Relaxed surfaces of MnNiAs (P4/nmm)

Miller indices refer to the conventional cell with roughly a = 3.9 Å, c = 5.7 Å. A slab's termination, or an adsorbate's site, needn't be the most stable one. Unless it was free, the lattice is the bulk crystal's, which may come from another functional.

A (001) slab (4 As, 4 Mn and 4 Ni atoms), relaxed in r2SCAN:
12
Lattice="3.7541 0 0 0 3.7541 0 0 0 24.1343" pbc="T T F"
Mn 2.816 2.816 7.311
As 0.939 0.939 7.455
Ni 2.816 0.939 9.105
Ni 0.939 2.816 9.105
As 2.816 2.816 10.594
Mn 0.939 0.939 11.031
Mn 2.816 2.816 13.104
As 0.939 0.939 13.54
Ni 2.816 0.939 15.03
Ni 0.939 2.816 15.03
As 2.816 2.816 16.679
Mn 0.939 0.939 16.824

A (112) slab (24 As, 24 Mn and 24 Ni atoms), relaxed in r2SCAN:
72
Lattice="5.3091 0 0 0 15.9312 0 0 0 24.8059" pbc="T T F"
As 2.655 1.985 7.229
As 2.655 9.95 7.229
Mn 0 5.885 7.286
As 2.655 6.042 7.277
Mn 0 13.85 7.286
As 2.655 14.007 7.277
Ni 1.371 0.042 7.609
Ni 3.938 0.042 7.609
Ni 1.371 8.007 7.609
Ni 3.938 8.007 7.609
Mn 0 2.227 7.748
Mn 0 10.192 7.748
Mn 2.655 3.852 8.949
Mn 2.655 11.817 8.949
As 0 4.164 9.36
Ni 1.361 6.169 9.441
Ni 3.948 6.169 9.441
As 0 12.13 9.36
Ni 1.361 14.134 9.441
Ni 3.948 14.134 9.441
As 0 0.179 9.506
As 0 8.144 9.506
Mn 2.655 0.609 9.768
Mn 2.655 8.575 9.768
Mn 0 2.101 11.117
Mn 0 10.067 11.117
As 2.655 2.469 11.413
Ni 1.313 4.42 11.382
Ni 3.996 4.42 11.382
As 2.655 6.414 11.438
As 2.655 10.435 11.413
Ni 1.313 12.386 11.382
Ni 3.996 12.386 11.382
As 2.655 14.38 11.438
Mn 0 6.731 11.757
Mn 0 14.696 11.757
Mn 2.655 0.354 13.048
Mn 2.655 8.32 13.048
As 0 0.67 13.368
Ni 1.341 2.665 13.424
Ni 3.968 2.665 13.424
As 0 4.616 13.393
As 0 8.636 13.368
Ni 1.341 10.63 13.424
Ni 3.968 10.63 13.424
As 0 12.581 13.393
Mn 2.655 4.984 13.689
Mn 2.655 12.949 13.689
Mn 0 6.476 15.038
Mn 0 14.441 15.038
As 2.655 6.906 15.3
As 2.655 14.872 15.3
Ni 1.294 0.916 15.365
Ni 4.015 0.916 15.365
As 2.655 2.921 15.446
Ni 1.294 8.882 15.365
Ni 4.015 8.882 15.365
As 2.655 10.886 15.446
Mn 0 3.233 15.857
Mn 0 11.198 15.857
Mn 2.655 4.858 17.058
Mn 2.655 12.824 17.058
Ni 1.283 7.043 17.197
Ni 4.026 7.043 17.197
Ni 1.283 15.009 17.197
Ni 4.026 15.009 17.197
As 0 1.043 17.528
Mn 2.655 1.2 17.52
As 0 9.009 17.528
Mn 2.655 9.166 17.52
As 0 5.1 17.577
As 0 13.066 17.577
